Relaxed structures: P63/mmc PtSb(10-11) on Fd-3m C(111)

3 cells of PtSb(10-11) on 15 of C(111), with [1-10-1] along [3-41]; the film is strained by +0.8% and −0.8% in the plane and +0.3% along its normal. The learned potential PET-MAD placed the film on the substrate, for up to three pairs of terminations. DFT then relaxed up to 6 Å on each side of the interface, with the rest of the substrate held and the rest of the film rigid, and the same atoms of each slab alone.

The interface (210 C, 15 H, 24 Pt and 24 Sb atoms), relaxed in r2SCAN+rVV10:
273
Lattice="-2.5165 8.7173 0 -8.8076 -2.1793 0 0 0 40.32" pbc="T T F"
H -7.548 -1.453 7.041
H -8.806 0.726 7.041
H -6.289 0.726 7.041
H -3.773 0.726 7.041
H -1.257 0.726 7.041
H -10.064 2.905 7.041
H -7.548 2.905 7.041
H -5.031 2.905 7.041
H -2.515 2.905 7.041
H -8.806 5.085 7.041
H -6.29 5.085 7.041
H -3.773 5.085 7.041
H -7.548 7.264 7.041
H -5.031 7.264 7.041
H -2.515 7.264 7.041
C -7.549 -1.453 8.141
C -8.807 0.726 8.141
C -6.291 0.726 8.141
C -3.774 0.726 8.141
C -1.258 0.726 8.141
C -10.065 2.905 8.141
C -7.549 2.905 8.141
C -5.032 2.905 8.141
C -2.516 2.905 8.141
C -8.807 5.085 8.141
C -6.291 5.085 8.141
C -3.774 5.085 8.141
C -7.549 7.264 8.141
C -5.032 7.264 8.141
C -2.516 7.264 8.141
C -8.807 -0.727 8.625
C -6.29 -0.727 8.625
C -3.774 -0.727 8.625
C -7.549 1.452 8.625
C -5.032 1.452 8.625
C -2.516 1.452 8.625
C -8.807 3.631 8.625
C -6.29 3.632 8.625
C -3.774 3.631 8.625
C -1.258 3.631 8.625
C -10.065 5.811 8.625
C -7.549 5.811 8.625
C -5.032 5.811 8.625
C -2.516 5.811 8.625
C -3.774 7.99 8.625
C -8.807 -0.727 10.167
C -6.291 -0.727 10.167
C -3.775 -0.727 10.167
C -7.549 1.452 10.167
C -5.033 1.452 10.167
C -2.516 1.452 10.167
C -8.807 3.632 10.167
C -6.291 3.632 10.167
C -3.775 3.632 10.167
C -1.258 3.632 10.167
C -10.066 5.811 10.167
C -7.549 5.811 10.167
C -5.033 5.811 10.167
C -2.516 5.811 10.167
C -3.775 7.99 10.167
C -7.549 -0.001 10.68
C -5.033 -0.001 10.68
C -2.516 -0.001 10.68
C 0 0 10.68
C -8.807 2.179 10.68
C -6.291 2.179 10.68
C -3.774 2.179 10.68
C -1.258 2.179 10.68
C -10.066 4.358 10.68
C -7.549 4.358 10.68
C -5.033 4.358 10.68
C -2.516 4.358 10.68
C -8.807 6.537 10.68
C -6.291 6.537 10.68
C -3.774 6.537 10.68
C -7.549 0 12.217
C -5.033 0 12.217
C -2.517 0 12.217
C 0 0 12.217
C -8.808 2.179 12.217
C -6.291 2.179 12.217
C -3.775 2.179 12.217
C -1.258 2.179 12.217
C -10.066 4.359 12.217
C -7.549 4.359 12.217
C -5.033 4.359 12.217
C -2.517 4.359 12.217
C -8.808 6.538 12.217
C -6.291 6.538 12.217
C -3.775 6.538 12.217
C -7.549 -1.453 12.731
C -8.808 0.726 12.731
C -6.291 0.726 12.731
C -3.775 0.726 12.731
C -1.258 0.726 12.731
C -10.066 2.906 12.731
C -7.549 2.906 12.731
C -5.033 2.906 12.731
C -2.517 2.906 12.731
C -8.808 5.085 12.731
C -6.291 5.085 12.731
C -3.775 5.085 12.731
C -7.549 7.264 12.731
C -5.033 7.264 12.731
C -2.517 7.264 12.731
C -7.549 -1.453 14.272
C -8.808 0.726 14.272
C -6.291 0.726 14.272
C -3.775 0.726 14.272
C -1.258 0.726 14.272
C -10.066 2.906 14.272
C -7.549 2.906 14.272
C -5.033 2.906 14.272
C -2.517 2.906 14.272
C -8.808 5.085 14.272
C -6.291 5.085 14.272
C -3.775 5.085 14.272
C -7.549 7.264 14.272
C -5.033 7.264 14.272
C -2.517 7.264 14.272
C -8.808 -0.726 14.786
C -6.291 -0.726 14.786
C -3.775 -0.726 14.786
C -7.549 1.453 14.786
C -5.033 1.453 14.786
C -2.517 1.453 14.786
C -8.808 3.632 14.786
C -6.291 3.632 14.786
C -3.775 3.632 14.786
C -1.258 3.632 14.786
C -10.066 5.811 14.786
C -7.549 5.812 14.786
C -5.033 5.811 14.786
C -2.517 5.811 14.786
C -3.775 7.991 14.786
C -8.808 -0.726 16.327
C -6.291 -0.726 16.327
C -3.775 -0.726 16.327
C -7.549 1.453 16.327
C -5.033 1.453 16.327
C -2.517 1.453 16.327
C -8.808 3.632 16.327
C -6.291 3.632 16.327
C -3.775 3.632 16.327
C -1.258 3.632 16.327
C -10.066 5.811 16.327
C -7.549 5.812 16.327
C -5.033 5.811 16.327
C -2.517 5.811 16.327
C -3.775 7.991 16.327
C -7.549 0 16.84
C -5.033 0 16.84
C -2.517 0 16.84
C 0 0 16.84
C -8.808 2.179 16.84
C -6.291 2.179 16.84
C -3.775 2.179 16.84
C -1.258 2.179 16.84
C -10.066 4.359 16.84
C -7.549 4.359 16.84
C -5.033 4.359 16.84
C -2.517 4.359 16.84
C -8.808 6.538 16.84
C -6.291 6.538 16.84
C -3.775 6.538 16.84
C -7.551 0.001 18.396
C -5.031 -0.003 18.372
C -2.51 0.001 18.379
C -0.001 -0.001 18.397
C -8.803 2.177 18.379
C -6.293 2.177 18.404
C -3.774 2.186 18.374
C -1.258 2.177 18.412
C -10.064 4.359 18.372
C -7.551 4.36 18.386
C -5.039 4.363 18.397
C -2.522 4.358 18.374
C -8.805 6.539 18.39
C -6.288 6.54 18.388
C -3.769 6.543 18.402
C -3.775 0.732 18.827
C -10.069 2.904 18.826
C -7.557 -1.449 18.889
C -8.804 0.725 18.917
C -6.284 0.718 18.909
C -1.253 0.722 18.921
C -7.551 2.911 18.905
C -5.036 2.902 18.891
C -2.52 2.91 18.908
C -8.807 5.073 18.886
C -6.308 5.096 18.901
C -3.773 5.092 18.89
C -7.535 7.269 18.885
C -5.033 7.266 18.905
C -2.504 7.263 18.914
C -3.774 0.739 20.321
C -10.075 2.896 20.32
C -7.556 -1.452 20.429
C -8.796 0.724 20.517
C -1.251 0.716 20.519
C -7.55 2.904 20.514
C -5.041 2.908 20.464
C -8.818 5.074 20.46
C -6.315 5.099 20.489
C -3.778 5.094 20.464
C -7.546 7.278 20.459
C -5.035 7.268 20.515
C -6.273 0.714 20.566
C -2.533 2.912 20.558
C -2.494 7.256 20.568
C -6.295 -0.779 20.943
C -3.77 -0.665 20.903
C -4.99 1.449 20.886
C -2.546 1.427 20.905
C -8.856 3.595 20.9
C -6.29 3.655 20.927
C -1.254 3.668 20.904
C -10.021 5.84 20.946
C -7.597 5.838 20.949
C -5.051 5.8 20.925
C -2.488 5.778 20.887
C -8.794 -0.736 21.022
C -7.528 1.462 20.981
C -3.816 3.657 20.958
C -3.772 7.965 20.982
Pt -3.551 0.764 22.664
Pt -9.985 2.693 22.663
Pt -8.929 6.609 22.679
Sb -5.011 4.347 22.802
Sb -7.693 1.54 23.231
Sb -3.923 8.073 23.231
Pt -8.682 -0.798 23.255
Pt -5.294 2.078 24.166
Sb -2.429 2.856 24.16
Pt -3.187 5.726 24.166
Sb -4.895 -0.753 24.296
Sb -9.343 4.616 24.295
Pt -7.427 3.197 25.543
Pt -5.224 7.013 25.543
Pt -0.605 1.803 25.794
Sb -7.36 -1.562 26.756
Sb -5.3 2.092 26.797
Sb -3.203 5.724 26.797
Pt -4.795 -0.645 26.997
Pt -2.722 3.025 27.029
Pt -9.388 4.477 26.997
Sb -6.719 5.332 27.192
Sb -2.201 0.3 27.316
Sb -8.909 1.757 27.316
Pt -6.745 0.504 28.541
Pt -4.647 4.136 28.541
Pt -2.55 7.768 28.541
Sb -4.65 -0.705 29.855
Sb -2.553 2.927 29.855
Sb -9.264 4.38 29.855
Pt -2.037 0.21 30.082
Pt -8.748 1.663 30.082
Pt -6.651 5.295 30.082
Sb -8.254 -1.045 30.247
Sb -6.157 2.587 30.247
Sb -4.06 6.22 30.247
Pt -4.061 1.372 31.58
Pt -1.964 5.004 31.58
Pt -8.675 6.457 31.58
Pt -8.299 -1.022 32.849
Pt -6.202 2.61 32.849
Pt -4.105 6.242 32.849
Sb -1.949 0.155 32.866
Sb -8.659 1.608 32.866
Sb -6.562 5.24 32.866
Sb -5.733 -0.082 33.297
Sb -3.636 3.551 33.297
Sb -10.347 5.003 33.297

The slab of Fd-3m C(111) alone (210 C and 15 H atoms), relaxed in r2SCAN+rVV10:
225
Lattice="-2.5165 8.7173 0 -8.8076 -2.1793 0 0 0 28" pbc="T T F"
H -7.548 -1.453 7.019
H -8.806 0.726 7.019
H -6.289 0.726 7.019
H -3.773 0.726 7.019
H -1.257 0.726 7.019
H -10.064 2.905 7.019
H -7.548 2.905 7.019
H -5.031 2.905 7.019
H -2.515 2.905 7.019
H -8.806 5.085 7.019
H -6.29 5.085 7.019
H -3.773 5.085 7.019
H -7.548 7.264 7.019
H -5.031 7.264 7.019
H -2.515 7.264 7.019
C -7.549 -1.453 8.12
C -8.807 0.726 8.12
C -6.291 0.726 8.12
C -3.774 0.726 8.12
C -1.258 0.726 8.12
C -10.065 2.905 8.12
C -7.549 2.905 8.12
C -5.032 2.905 8.12
C -2.516 2.905 8.12
C -8.807 5.085 8.12
C -6.291 5.085 8.12
C -3.774 5.085 8.12
C -7.549 7.264 8.12
C -5.032 7.264 8.12
C -2.516 7.264 8.12
C -8.807 -0.727 8.604
C -6.29 -0.727 8.604
C -3.774 -0.727 8.604
C -7.549 1.452 8.604
C -5.032 1.452 8.604
C -2.516 1.452 8.604
C -8.807 3.631 8.604
C -6.29 3.632 8.604
C -3.774 3.631 8.604
C -1.258 3.631 8.604
C -10.065 5.811 8.604
C -7.549 5.811 8.604
C -5.032 5.811 8.604
C -2.516 5.811 8.604
C -3.774 7.99 8.604
C -8.807 -0.727 10.146
C -6.291 -0.727 10.146
C -3.775 -0.727 10.146
C -7.549 1.452 10.146
C -5.033 1.452 10.146
C -2.516 1.452 10.146
C -8.807 3.632 10.146
C -6.291 3.632 10.146
C -3.775 3.632 10.146
C -1.258 3.632 10.146
C -10.066 5.811 10.146
C -7.549 5.811 10.146
C -5.033 5.811 10.146
C -2.516 5.811 10.146
C -3.775 7.99 10.146
C -7.549 -0.001 10.658
C -5.033 -0.001 10.658
C -2.516 -0.001 10.658
C 0 0 10.658
C -8.807 2.179 10.658
C -6.291 2.179 10.658
C -3.774 2.179 10.658
C -1.258 2.179 10.658
C -10.066 4.358 10.658
C -7.549 4.358 10.658
C -5.033 4.358 10.658
C -2.516 4.358 10.658
C -8.807 6.537 10.658
C -6.291 6.537 10.658
C -3.774 6.537 10.658
C -7.549 0 12.196
C -5.033 0 12.196
C -2.517 0 12.196
C 0 0 12.196
C -8.808 2.179 12.196
C -6.291 2.179 12.196
C -3.775 2.179 12.196
C -1.258 2.179 12.196
C -10.066 4.359 12.196
C -7.549 4.359 12.196
C -5.033 4.359 12.196
C -2.517 4.359 12.196
C -8.808 6.538 12.196
C -6.291 6.538 12.196
C -3.775 6.538 12.196
C -7.549 -1.453 12.709
C -8.808 0.726 12.709
C -6.291 0.726 12.709
C -3.775 0.726 12.709
C -1.258 0.726 12.709
C -10.066 2.906 12.709
C -7.549 2.906 12.709
C -5.033 2.906 12.709
C -2.517 2.906 12.709
C -8.808 5.085 12.709
C -6.291 5.085 12.709
C -3.775 5.085 12.709
C -7.549 7.264 12.709
C -5.033 7.264 12.709
C -2.517 7.264 12.709
C -7.549 -1.453 14.25
C -8.808 0.726 14.25
C -6.291 0.726 14.25
C -3.775 0.726 14.25
C -1.258 0.726 14.25
C -10.066 2.906 14.25
C -7.549 2.906 14.25
C -5.033 2.906 14.25
C -2.517 2.906 14.25
C -8.808 5.085 14.25
C -6.291 5.085 14.25
C -3.775 5.085 14.25
C -7.549 7.264 14.25
C -5.033 7.264 14.25
C -2.517 7.264 14.25
C -8.808 -0.726 14.764
C -6.291 -0.726 14.764
C -3.775 -0.726 14.764
C -7.549 1.453 14.764
C -5.033 1.453 14.764
C -2.517 1.453 14.764
C -8.808 3.632 14.764
C -6.291 3.632 14.764
C -3.775 3.632 14.764
C -1.258 3.632 14.764
C -10.066 5.811 14.764
C -7.549 5.812 14.764
C -5.033 5.811 14.764
C -2.517 5.811 14.764
C -3.775 7.991 14.764
C -8.808 -0.726 16.305
C -6.291 -0.726 16.305
C -3.775 -0.726 16.305
C -7.549 1.453 16.305
C -5.033 1.453 16.305
C -2.517 1.453 16.305
C -8.808 3.632 16.305
C -6.291 3.632 16.305
C -3.775 3.632 16.305
C -1.258 3.632 16.305
C -10.066 5.811 16.305
C -7.549 5.812 16.305
C -5.033 5.811 16.305
C -2.517 5.811 16.305
C -3.775 7.991 16.305
C -7.549 0 16.819
C -5.033 0 16.819
C -2.517 0 16.819
C 0 0 16.819
C -8.808 2.179 16.819
C -6.291 2.179 16.819
C -3.775 2.179 16.819
C -1.258 2.179 16.819
C -10.066 4.359 16.819
C -7.549 4.359 16.819
C -5.033 4.359 16.819
C -2.517 4.359 16.819
C -8.808 6.538 16.819
C -6.291 6.538 16.819
C -3.775 6.538 16.819
C -8.808 -2.174 18.375
C -7.551 0.004 18.375
C -5.038 0.007 18.376
C -2.518 0.006 18.375
C -8.81 2.187 18.376
C -6.291 2.185 18.375
C -3.773 2.183 18.375
C -1.258 2.184 18.376
C -10.067 4.367 18.375
C -7.548 4.363 18.376
C -5.033 4.361 18.376
C -2.516 4.364 18.375
C -8.81 6.544 18.376
C -6.291 6.544 18.376
C -3.776 6.543 18.375
C -7.551 -1.447 18.859
C -8.808 0.733 18.858
C -6.295 0.733 18.86
C -3.778 0.73 18.858
C -1.259 0.731 18.859
C -10.068 2.914 18.859
C -7.55 2.91 18.859
C -5.032 2.908 18.859
C -2.517 2.911 18.858
C -8.807 5.09 18.857
C -6.29 5.091 18.857
C -3.775 5.09 18.858
C -7.551 7.27 18.856
C -5.033 7.271 18.858
C -2.519 7.27 18.86
C -7.552 -1.454 20.547
C -8.811 0.725 20.546
C -6.294 0.724 20.549
C -3.777 0.724 20.547
C -1.26 0.724 20.546
C -10.068 2.906 20.547
C -7.551 2.903 20.546
C -5.034 2.902 20.546
C -2.518 2.903 20.546
C -8.808 5.083 20.546
C -6.291 5.082 20.545
C -3.775 5.083 20.546
C -7.551 7.261 20.546
C -5.036 7.262 20.546
C -2.517 7.265 20.547
C -8.81 -0.728 20.812
C -6.293 -0.729 20.813
C -3.778 -0.729 20.813
C -5.036 1.449 20.813
C -7.553 1.451 20.813
C -2.519 1.45 20.811
C -8.809 3.63 20.812
C -6.293 3.63 20.811
C -3.776 3.63 20.812
C -1.262 3.632 20.812
C -10.066 5.81 20.812
C -7.549 5.808 20.812
C -5.034 5.809 20.811
C -2.519 5.812 20.813
C -3.778 7.988 20.812

The strained slab of P63/mmc PtSb(10-11) alone (24 Pt and 24 Sb atoms), relaxed in r2SCAN+rVV10:
48
Lattice="-2.5165 8.7173 0 -8.8076 -2.1793 0 0 0 25.6" pbc="T T F"
Sb -7.161 0.754 7.43
Pt -3.243 1.067 8.23
Pt -7.994 5.92 8.228
Sb -1.094 -0.25 8.728
Sb -5.778 4.72 8.734
Pt -7.512 -1.223 9.087
Pt -5.623 2.045 9.088
Sb -2.397 3.303 9.131
Sb -9.5 4.064 9.128
Pt -3.308 5.797 9.227
Sb -4.872 -0.57 9.324
Pt -8.604 1.582 9.365
Pt -0.778 1.607 10.743
Pt -7.229 3.507 10.746
Pt -5.311 6.932 10.724
Sb -7.378 -1.598 11.791
Sb -5.236 2.109 11.792
Pt -2.727 3.102 11.888
Pt -9.5 4.449 11.886
Sb -3.237 5.746 11.882
Pt -4.83 -0.596 12.099
Sb -8.896 1.75 12.292
Sb -2.245 0.282 12.41
Sb -6.823 5.44 12.414
Pt -6.753 0.51 13.598
Pt -4.656 4.143 13.598
Pt -2.559 7.775 13.598
Sb -4.659 -0.698 14.912
Sb -2.562 2.934 14.912
Sb -9.272 4.387 14.912
Pt -2.046 0.217 15.139
Pt -8.756 1.67 15.139
Pt -6.659 5.302 15.139
Sb -8.262 -1.038 15.303
Sb -6.165 2.594 15.303
Sb -4.068 6.226 15.303
Pt -4.069 1.379 16.637
Pt -1.973 5.011 16.637
Pt -8.683 6.464 16.637
Pt -8.308 -1.016 17.905
Sb -1.957 0.161 17.922
Sb -8.668 1.614 17.922
Pt -6.211 2.617 17.905
Sb -6.571 5.246 17.922
Pt -4.114 6.249 17.905
Sb -5.742 -0.075 18.353
Sb -3.645 3.557 18.353
Sb -10.355 5.01 18.353

The interface (210 C, 15 H, 24 Pt and 24 Sb atoms), relaxed in r2SCAN+rVV10:
273
Lattice="-2.5165 8.7173 0 -8.8076 -2.1793 0 0 0 40.32" pbc="T T F"
H -7.548 -1.453 7.063
H -8.806 0.726 7.063
H -6.289 0.726 7.063
H -3.773 0.726 7.063
H -1.257 0.726 7.063
H -10.064 2.905 7.063
H -7.548 2.905 7.063
H -5.031 2.905 7.063
H -2.515 2.905 7.063
H -8.806 5.085 7.063
H -6.29 5.085 7.063
H -3.773 5.085 7.063
H -7.548 7.264 7.063
H -5.031 7.264 7.063
H -2.515 7.264 7.063
C -7.549 -1.453 8.163
C -8.807 0.726 8.163
C -6.291 0.726 8.163
C -3.774 0.726 8.163
C -1.258 0.726 8.163
C -10.065 2.905 8.163
C -7.549 2.905 8.163
C -5.032 2.905 8.163
C -2.516 2.905 8.163
C -8.807 5.085 8.163
C -6.291 5.085 8.163
C -3.774 5.085 8.163
C -7.549 7.264 8.163
C -5.032 7.264 8.163
C -2.516 7.264 8.163
C -8.807 -0.727 8.647
C -6.29 -0.727 8.647
C -3.774 -0.727 8.647
C -7.549 1.452 8.647
C -5.032 1.452 8.647
C -2.516 1.452 8.647
C -8.807 3.631 8.647
C -6.29 3.632 8.647
C -3.774 3.631 8.647
C -1.258 3.631 8.647
C -10.065 5.811 8.647
C -7.549 5.811 8.647
C -5.032 5.811 8.647
C -2.516 5.811 8.647
C -3.774 7.99 8.647
C -8.807 -0.727 10.189
C -6.291 -0.727 10.189
C -3.775 -0.727 10.189
C -7.549 1.452 10.189
C -5.033 1.452 10.189
C -2.516 1.452 10.189
C -8.807 3.632 10.189
C -6.291 3.632 10.189
C -3.775 3.632 10.189
C -1.258 3.632 10.189
C -10.066 5.811 10.189
C -7.549 5.811 10.189
C -5.033 5.811 10.189
C -2.516 5.811 10.189
C -3.775 7.99 10.189
C -7.549 -0.001 10.702
C -5.033 -0.001 10.702
C -2.516 -0.001 10.702
C 0 0 10.702
C -8.807 2.179 10.702
C -6.291 2.179 10.702
C -3.774 2.179 10.702
C -1.258 2.179 10.702
C -10.066 4.358 10.702
C -7.549 4.358 10.702
C -5.033 4.358 10.702
C -2.516 4.358 10.702
C -8.807 6.537 10.702
C -6.291 6.537 10.702
C -3.774 6.537 10.702
C -7.549 0 12.239
C -5.033 0 12.239
C -2.517 0 12.239
C 0 0 12.239
C -8.808 2.179 12.239
C -6.291 2.179 12.239
C -3.775 2.179 12.239
C -1.258 2.179 12.239
C -10.066 4.359 12.239
C -7.549 4.359 12.239
C -5.033 4.359 12.239
C -2.517 4.359 12.239
C -8.808 6.538 12.239
C -6.291 6.538 12.239
C -3.775 6.538 12.239
C -7.549 -1.453 12.753
C -8.808 0.726 12.753
C -6.291 0.726 12.753
C -3.775 0.726 12.753
C -1.258 0.726 12.753
C -10.066 2.906 12.753
C -7.549 2.906 12.753
C -5.033 2.906 12.753
C -2.517 2.906 12.753
C -8.808 5.085 12.753
C -6.291 5.085 12.753
C -3.775 5.085 12.753
C -7.549 7.264 12.753
C -5.033 7.264 12.753
C -2.517 7.264 12.753
C -7.549 -1.453 14.294
C -8.808 0.726 14.294
C -6.291 0.726 14.294
C -3.775 0.726 14.294
C -1.258 0.726 14.294
C -10.066 2.906 14.294
C -7.549 2.906 14.294
C -5.033 2.906 14.294
C -2.517 2.906 14.294
C -8.808 5.085 14.294
C -6.291 5.085 14.294
C -3.775 5.085 14.294
C -7.549 7.264 14.294
C -5.033 7.264 14.294
C -2.517 7.264 14.294
C -8.808 -0.726 14.808
C -6.291 -0.726 14.808
C -3.775 -0.726 14.808
C -7.549 1.453 14.808
C -5.033 1.453 14.808
C -2.517 1.453 14.808
C -8.808 3.632 14.808
C -6.291 3.632 14.808
C -3.775 3.632 14.808
C -1.258 3.632 14.808
C -10.066 5.811 14.808
C -7.549 5.812 14.808
C -5.033 5.811 14.808
C -2.517 5.811 14.808
C -3.775 7.991 14.808
C -8.808 -0.726 16.349
C -6.291 -0.726 16.349
C -3.775 -0.726 16.349
C -7.549 1.453 16.349
C -5.033 1.453 16.349
C -2.517 1.453 16.349
C -8.808 3.632 16.349
C -6.291 3.632 16.349
C -3.775 3.632 16.349
C -1.258 3.632 16.349
C -10.066 5.811 16.349
C -7.549 5.812 16.349
C -5.033 5.811 16.349
C -2.517 5.811 16.349
C -3.775 7.991 16.349
C -7.549 0 16.862
C -5.033 0 16.862
C -2.517 0 16.862
C 0 0 16.862
C -8.808 2.179 16.862
C -6.291 2.179 16.862
C -3.775 2.179 16.862
C -1.258 2.179 16.862
C -10.066 4.359 16.862
C -7.549 4.359 16.862
C -5.033 4.359 16.862
C -2.517 4.359 16.862
C -8.808 6.538 16.862
C -6.291 6.538 16.862
C -3.775 6.538 16.862
C -7.548 0.008 18.42
C -5.032 -0.004 18.424
C -2.522 -0.008 18.389
C -8.808 2.181 18.422
C -6.293 2.176 18.391
C -3.764 2.175 18.39
C -1.256 2.186 18.39
C -10.067 4.36 18.416
C -7.552 4.358 18.416
C -5.036 4.364 18.391
C -2.515 4.356 18.424
C -11.32 6.534 18.387
C -8.815 6.543 18.416
C -6.292 6.54 18.422
C -3.777 6.532 18.42
C -1.257 0.725 18.832
C -5.027 2.903 18.849
C -7.556 -1.448 18.922
C -8.806 0.731 18.931
C -6.29 0.734 18.93
C -3.768 0.724 18.916
C -10.063 2.909 18.94
C -7.548 2.902 18.92
C -2.509 2.9 18.921
C -8.817 5.094 18.914
C -6.292 5.088 18.921
C -3.783 5.079 18.928
C -7.553 7.257 18.941
C -5.032 7.259 18.932
C -2.518 7.265 18.921
C -1.256 0.725 20.305
C -5.02 2.896 20.333
C -7.568 -1.45 20.51
C -8.813 0.732 20.535
C -3.76 0.73 20.509
C -6.289 0.756 20.515
C -7.537 2.911 20.51
C -2.513 2.895 20.513
C -8.825 5.094 20.48
C -6.291 5.074 20.51
C -3.796 5.069 20.514
C -5.04 7.267 20.536
C -2.526 7.28 20.51
C -10.058 2.915 20.557
C -7.555 7.254 20.558
C -8.857 -0.745 20.911
C -2.459 1.421 20.906
C -5.011 1.493 20.916
C -6.241 3.605 20.886
C -3.802 3.593 20.915
C -3.782 8.042 20.91
C -6.303 -0.703 20.977
C -3.78 -0.717 20.991
C -7.553 1.479 21.023
C -1.268 3.633 20.992
C -8.78 3.67 20.967
C -10.08 5.821 20.991
C -7.571 5.77 20.966
C -5.056 5.8 21.022
C -2.541 5.809 20.976
Pt -1.281 0.74 22.635
Sb -4.981 2.876 22.772
Sb -6.605 -0.611 23.12
Sb -8.023 4.632 23.086
Sb -2.774 6.025 23.119
Sb -3.378 -0.622 23.241
Sb -1.151 3.236 23.241
Pt -7.493 1.777 23.337
Pt -5.285 5.6 23.336
Pt -10.318 5.957 23.387
Pt -5.107 0.722 24.727
Pt -3.179 4.062 24.727
Sb -0.508 0.293 25.598
Sb -7.316 1.846 25.993
Sb -5.258 5.413 25.993
Pt -7.922 4.574 26.139
Pt -3.162 -0.553 26.249
Pt -1.102 3.014 26.249
Sb -3.671 2.119 26.479
Sb -10.357 3.538 26.465
Sb -8.243 7.2 26.464
Pt -7.863 -0.345 27.585
Pt -3.633 6.982 27.585
Pt -5.812 3.356 27.686
Sb -3.283 -0.527 28.952
Sb -1.186 3.105 28.952
Sb -7.896 4.558 28.952
Pt -5.881 -1.448 29.188
Pt -3.784 2.184 29.188
Pt -1.687 5.816 29.188
Sb -6.393 1.27 29.396
Sb -4.296 4.902 29.396
Sb -11.006 6.355 29.396
Pt -1.771 1.02 30.686
Pt -8.482 2.473 30.686
Pt -6.385 6.105 30.686
Sb -6.023 -1.362 31.924
Sb -3.926 2.27 31.924
Sb -1.829 5.902 31.924
Pt -6.485 1.331 32.136
Pt -4.388 4.963 32.136
Pt -11.098 6.416 32.136
Sb -8.925 0.317 32.585
Sb -6.827 3.95 32.585
Sb -4.73 7.582 32.585
Pt -4.33 0.075 33.213
Pt -2.233 3.707 33.213
Pt -8.943 5.16 33.213

The strained slab of P63/mmc PtSb(10-11) alone (24 Pt and 24 Sb atoms), relaxed in r2SCAN+rVV10:
48
Lattice="-2.5165 8.7173 0 -8.8076 -2.1793 0 0 0 24" pbc="T T F"
Sb -7.091 -0.753 6.832
Sb -4.994 2.879 6.831
Sb -2.897 6.511 6.832
Sb -3.274 -0.537 7.234
Sb -1.177 3.095 7.234
Sb -7.888 4.548 7.234
Pt -0.815 0.464 7.364
Pt -7.526 1.917 7.364
Pt -5.429 5.549 7.364
Pt -5.354 0.669 8.544
Pt -3.257 4.302 8.544
Pt -9.967 5.755 8.544
Sb -0.727 0.421 9.945
Sb -7.438 1.874 9.945
Sb -5.341 5.506 9.945
Pt -3.318 -0.507 10.023
Pt -1.221 3.125 10.023
Pt -7.931 4.578 10.023
Sb -5.95 -1.408 10.249
Sb -3.854 2.224 10.249
Sb -1.756 5.856 10.249
Pt -8.066 -0.183 11.621
Pt -5.969 3.449 11.621
Pt -3.872 7.081 11.621
Sb -3.48 -0.41 12.877
Sb -1.383 3.223 12.877
Sb -8.094 4.675 12.877
Pt -6.078 -1.331 13.113
Pt -3.981 2.301 13.113
Pt -1.884 5.933 13.113
Sb -6.59 1.387 13.322
Sb -4.493 5.019 13.322
Sb -11.203 6.472 13.322
Pt -1.968 1.137 14.611
Pt -8.679 2.59 14.611
Pt -6.582 6.222 14.611
Sb -6.22 -1.245 15.849
Sb -4.123 2.387 15.849
Sb -2.026 6.019 15.849
Pt -6.682 1.448 16.061
Pt -4.585 5.08 16.061
Pt -11.296 6.533 16.061
Sb -9.122 0.434 16.51
Sb -7.025 4.067 16.51
Sb -4.928 7.699 16.51
Pt -4.527 0.192 17.138
Pt -2.43 3.824 17.138
Pt -9.14 5.277 17.138
